Relaxed surfaces of BaCrO4 (Pnma)

Miller indices refer to the conventional cell with roughly a = 9.1 Å, b = 5.5 Å, c = 7.3 Å. A slab's termination, or an adsorbate's site, needn't be the most stable one. Unless it was free, the lattice is the bulk crystal's, which may come from another functional.

A (001) slab (16 Ba, 16 Cr and 64 O atoms), relaxed in r2SCAN+U:
96
Lattice="10.6535 0 0 4.9012 9.4592 0 0 0 29.981" pbc="T T F"
O 7.258 2.304 7.841
O 4.381 7.033 7.843
O 9.552 3.632 8.316
O 6.675 8.36 8.318
O 12.445 4.525 8.845
O 9.569 9.254 8.844
Cr 8.117 3.193 8.904
Cr 5.239 7.922 8.905
O 3.272 2.12 9.049
Ba 4.512 4.582 9.031
O 11.051 6.851 9.05
Ba 12.29 9.313 9.03
O 7.241 4.51 9.421
O 15.018 9.24 9.423
Cr 4.133 0.972 9.843
Cr 11.909 5.701 9.844
Ba 11.272 2.248 10.102
Ba 8.397 6.977 10.103
O 8.449 2.177 10.181
O 5.571 6.906 10.183
O 5.468 1.666 10.51
O 13.243 6.393 10.516
O 3.178 0.26 10.975
O 10.95 4.989 10.973
O 4.721 4.407 11.647
O 12.498 9.137 11.647
O 2.398 3.04 12.096
O 10.177 7.766 12.097
O 0.519 0.474 12.456
Ba 7.042 2.719 12.484
O 8.295 5.204 12.455
Ba 4.166 7.45 12.486
O 9.857 2.774 12.714
O 6.98 7.504 12.715
Cr 3.649 3.847 12.759
Cr 11.426 8.576 12.759
Cr 10.394 1.451 13.529
Cr 7.517 6.18 13.529
O 5.963 0.381 13.636
O 3.089 5.112 13.637
Ba 10.912 5.115 13.749
Ba 3.134 0.384 13.753
O 4.464 2.828 13.758
O 12.243 7.559 13.759
O 9.129 0.645 14.166
O 6.251 5.374 14.165
O 11.475 1.909 14.668
O 8.597 6.636 14.668
O 7.07 2.696 15.255
O 4.192 7.431 15.261
O 9.43 3.934 15.777
O 6.554 8.666 15.785
Ba 4.676 4.346 16.186
O 12.508 4.339 16.155
O 9.629 9.065 16.154
Ba 12.453 9.076 16.189
O 3.342 1.882 16.293
O 11.118 6.612 16.29
Cr 8.108 3.214 16.403
Cr 5.232 7.945 16.411
Cr 4.23 0.806 17.157
Cr 12.005 5.536 17.157
O 8.588 1.924 17.304
O 5.71 6.652 17.308
Ba 11.39 2.056 17.447
O 7.316 4.263 17.397
Ba 8.514 6.781 17.449
O 15.096 8.992 17.407
O 5.544 1.548 17.775
O 13.313 6.281 17.783
O 3.277 0.124 18.304
O 11.047 4.85 18.298
O 4.726 4.261 18.964
O 12.512 9.002 18.971
O 2.497 2.749 19.431
O 10.285 7.481 19.418
Ba 7.125 2.531 19.813
O 9.96 2.644 19.758
Ba 4.249 7.262 19.819
O 7.079 7.388 19.755
Cr 3.686 3.677 20.094
Cr 11.467 8.409 20.092
O 0.456 0.287 20.513
O 8.244 5.025 20.461
O 5.869 0.216 20.867
Ba 3.163 0.289 20.935
O 2.997 4.947 20.868
Ba 10.943 5.019 20.929
Cr 10.272 1.629 21.035
Cr 7.406 6.354 21.014
O 4.526 2.707 21.107
O 12.304 7.438 21.106
O 8.826 1.233 21.633
O 5.967 5.939 21.617
O 11.164 2.5 22.087
O 8.305 7.21 22.072

A (210) slab (12 Ba, 12 Cr and 48 O atoms), relaxed in r2SCAN+U:
72
Lattice="7.3354 0 0 0 14.3326 0 0 0 26.1253" pbc="T T F"
O 5.018 3.802 7.763
O 5.985 10.968 7.763
O 6.181 6.16 8.421
O 4.822 13.327 8.421
Cr 5.121 4.978 8.866
Cr 5.882 12.144 8.866
O 1.034 3.041 8.957
O 2.633 10.207 8.957
O 3.262 1.497 9.195
Ba 5.939 1.559 9.204
O 3.674 5.688 9.202
O 0.406 8.663 9.195
Ba 5.064 8.725 9.204
O 7.329 12.855 9.202
Cr 2.017 2.205 9.971
Ba 1.069 5.654 9.999
Cr 1.65 9.371 9.971
Ba 2.599 12.82 9.999
O 5.754 4.234 10.216
O 5.249 11.4 10.216
O 1.104 1.004 10.64
O 2.564 8.17 10.64
O 2.527 3.223 11.161
O 1.14 10.39 11.161
O 6.419 6.985 11.33
O 4.584 14.151 11.33
O 5.966 1.978 11.952
O 5.037 9.144 11.952
O 2.334 6.02 12.522
O 1.334 13.187 12.522
Cr 5.056 0.752 12.573
Cr 5.947 7.918 12.573
Ba 4.704 4.328 12.715
O 0.135 4.507 12.729
Ba 6.299 11.494 12.715
O 3.532 11.673 12.729
O 3.803 1.394 13.397
Ba 1.036 1.573 13.41
O 7.2 8.56 13.397
Ba 2.631 8.74 13.41
Cr 1.388 5.149 13.553
O 5.001 7.047 13.603
Cr 2.279 12.315 13.553
O 6.002 14.213 13.603
O 2.299 3.923 14.174
O 1.369 11.089 14.174
O 0.916 6.082 14.796
O 2.751 13.248 14.796
O 6.195 2.677 14.965
O 4.808 9.844 14.965
O 4.772 4.897 15.485
O 6.231 12.063 15.485
O 2.086 1.667 15.909
O 1.581 8.834 15.909
Ba 4.737 0.247 16.127
Ba 6.266 7.413 16.127
Cr 5.685 3.696 16.155
Cr 5.318 10.862 16.155
O 0.006 0.213 16.923
Ba 2.271 4.342 16.921
O 6.93 4.404 16.931
O 3.661 7.379 16.923
Ba 1.397 11.508 16.921
O 4.074 11.57 16.931
O 4.702 2.86 17.168
O 6.301 10.026 17.168
Cr 1.453 0.923 17.259
Cr 2.214 8.089 17.259
O 1.154 6.907 17.704
O 2.514 14.073 17.704
O 1.35 2.099 18.362
O 2.318 9.265 18.362

A (110) slab (12 Ba, 12 Cr and 48 O atoms), relaxed in r2SCAN+U with the first 36 atoms held:
72
Lattice="7.3354 0 0 0 10.6535 0 0 0 31.4957" pbc="T T F"
O 0.245 0.314 12.521
Ba 4.81 0.304 12.515
O 4.972 3.111 12.543
O 6.031 8.385 12.63
O 4.506 6.209 12.866
Cr 1.421 1.281 13.109
Cr 5.089 7.509 13.657
O 0.838 2.581 13.9
O 2.363 0.405 14.137
O 1.305 5.679 14.223
O 3.913 8.476 14.245
Ba 1.143 8.486 14.251
O 3.423 4.202 14.886
Ba 6.193 4.192 14.88
O 6.031 7 14.908
O 4.972 1.62 14.994
O 6.497 10.097 15.231
Cr 2.246 5.169 15.474
Cr 5.914 0.744 16.022
O 2.83 6.47 16.265
O 1.305 4.294 16.501
Ba 2.525 1.721 16.616
O 7.091 1.711 16.61
O 2.363 9.568 16.588
Ba 4.81 8.081 17.244
O 4.972 0.235 17.272
O 0.245 8.091 17.25
O 6.031 5.509 17.359
O 4.506 3.332 17.596
Cr 1.421 9.058 17.838
Cr 5.089 4.633 18.387
O 0.838 10.359 18.629
O 2.363 8.182 18.866
O 1.305 2.803 18.953
Ba 1.143 5.61 18.981
O 3.913 5.6 18.975
O 6.155 0.258 7.975
O 4.878 8.568 8.259
Cr 5.064 10.075 8.841
O 3.632 0.198 9.048
O 1.052 8.27 9.523
Ba 0.932 0.307 9.681
O 4.882 4.42 10.242
Ba 5.924 7.077 10.227
O 3.233 6.84 10.305
O 5.818 9.833 10.333
O 6.43 2.206 10.498
Cr 2.047 7.863 10.766
Cr 5.874 3.555 11.213
O 2.604 9.23 11.486
O 7.12 4.527 11.665
O 2.337 1.781 11.827
O 1.132 7.039 11.854
Ba 2.567 4.578 11.987
Ba 6.234 1.336 19.509
O 4.799 9.529 19.642
O 6.005 4.133 19.668
O 3.452 1.387 19.83
O 6.271 7.337 20.01
Cr 2.206 2.359 20.283
Cr 5.715 8.704 20.73
O 2.763 3.708 20.997
O 2.15 6.734 21.162
O 6.9 9.727 21.19
O 1.215 1.494 21.254
Ba 2.256 9.491 21.269
Ba 4.6 5.607 21.814
O 4.72 8.297 21.972
O 7.3 5.716 22.448
Cr 1.396 6.492 22.655
O 1.21 7.999 23.237
O 2.487 5.656 23.521

A (211) slab (16 Ba, 16 Cr and 64 O atoms), relaxed in r2SCAN+U with the first 40 atoms held:
96
Lattice="9.1896 0 0 -2.521 12.6866 0 0 0 28.9963" pbc="T T F"
Ba 0.078 6.481 12.193
O 0.231 1.596 12.444
Cr 1.968 9.591 12.367
O -1.917 11.292 12.438
Cr 8.482 2.901 12.724
O -1.502 8.665 12.651
Ba 4.516 12.244 12.791
O 6.927 2.402 12.931
O 4.783 4.505 12.895
Ba 4.673 7.349 13.035
Cr 3.229 4.005 13.102
O 1.502 10.928 13.175
O 2.29 5.311 13.382
O 1.917 8.301 13.388
Cr -1.968 10.002 13.459
Ba 2.443 0.425 13.633
O -0.242 3.749 14.036
O 5.667 9.81 13.965
O 6.884 6.195 14.241
O 3.177 3.022 14.422
O 5.199 0.806 14.574
O -1.029 10.321 14.756
O 8.618 0.08 14.96
O 0.188 6.706 15.032
Ba 5.934 3.403 15.363
Cr 7.823 6.513 15.537
O 3.938 8.214 15.608
O 3.566 11.205 15.614
O 4.353 5.587 15.821
Cr 2.627 12.51 15.894
Ba 1.182 9.166 15.961
O 1.449 1.427 16.065
O 1.072 12.01 16.101
Ba 1.339 4.271 16.206
Cr -0.106 0.927 16.273
O 7.358 7.85 16.346
O 8.145 2.233 16.553
O 7.772 5.223 16.559
Cr 3.887 6.924 16.629
Ba 5.777 10.034 16.803
O 4.492 12.121 7.876
O 2.628 7.109 8.35
O 6.536 5.99 8.62
O -2.157 12.625 8.623
Cr 5.442 12.642 9.06
O 3.795 1.656 9.177
Ba 3.445 9.535 9.214
O 3.757 4.857 9.348
O 1.613 11.632 9.303
O 7.619 1.489 9.588
Cr 2.674 6.058 9.595
O 5.805 8.435 9.664
Ba 1.183 2.512 9.77
Cr 6.751 7.059 9.792
O -0.896 7.615 9.824
O 1.217 5.332 9.869
Ba -1.262 10.381 10.018
Cr 3.877 0.332 10.133
O 5.295 11.509 10.28
Ba 5.747 3.543 10.413
O 2.393 0.194 10.868
O 3.076 6.965 10.922
O 1.058 9.314 11.043
O 6.475 6.253 11.222
O 5.02 0.608 11.277
O -0.674 3.865 11.388
O 2.779 3.126 11.803
O 3.538 9.792 11.887
O 2.317 6.723 17.109
O 5.598 0.702 17.193
O 6.53 12.651 17.608
O 3.356 3.221 17.719
O -0.62 10.262 17.774
O 4.797 7.202 17.953
O 5.984 3.634 18.128
O 2.78 9.55 18.074
Ba 2.629 0.286 18.583
O 0.56 5.006 18.716
Cr 4.5 3.497 18.863
Ba 7.117 6.134 18.979
O 4.639 11.183 19.127
Ba 7.193 1.317 19.226
O 6.751 8.9 19.173
Cr -0.896 9.457 19.204
O 0.05 8.08 19.333
O 0.757 2.339 19.408
Cr 3.181 10.457 19.401
O 2.098 11.658 19.648
O 4.242 4.883 19.693
O 4.581 2.172 19.819
Ba 2.41 6.981 19.782
Cr 0.413 3.873 19.937
O 8.012 3.89 20.373
O -0.681 10.525 20.377
O 3.227 9.406 20.647
O 1.364 4.394 21.121
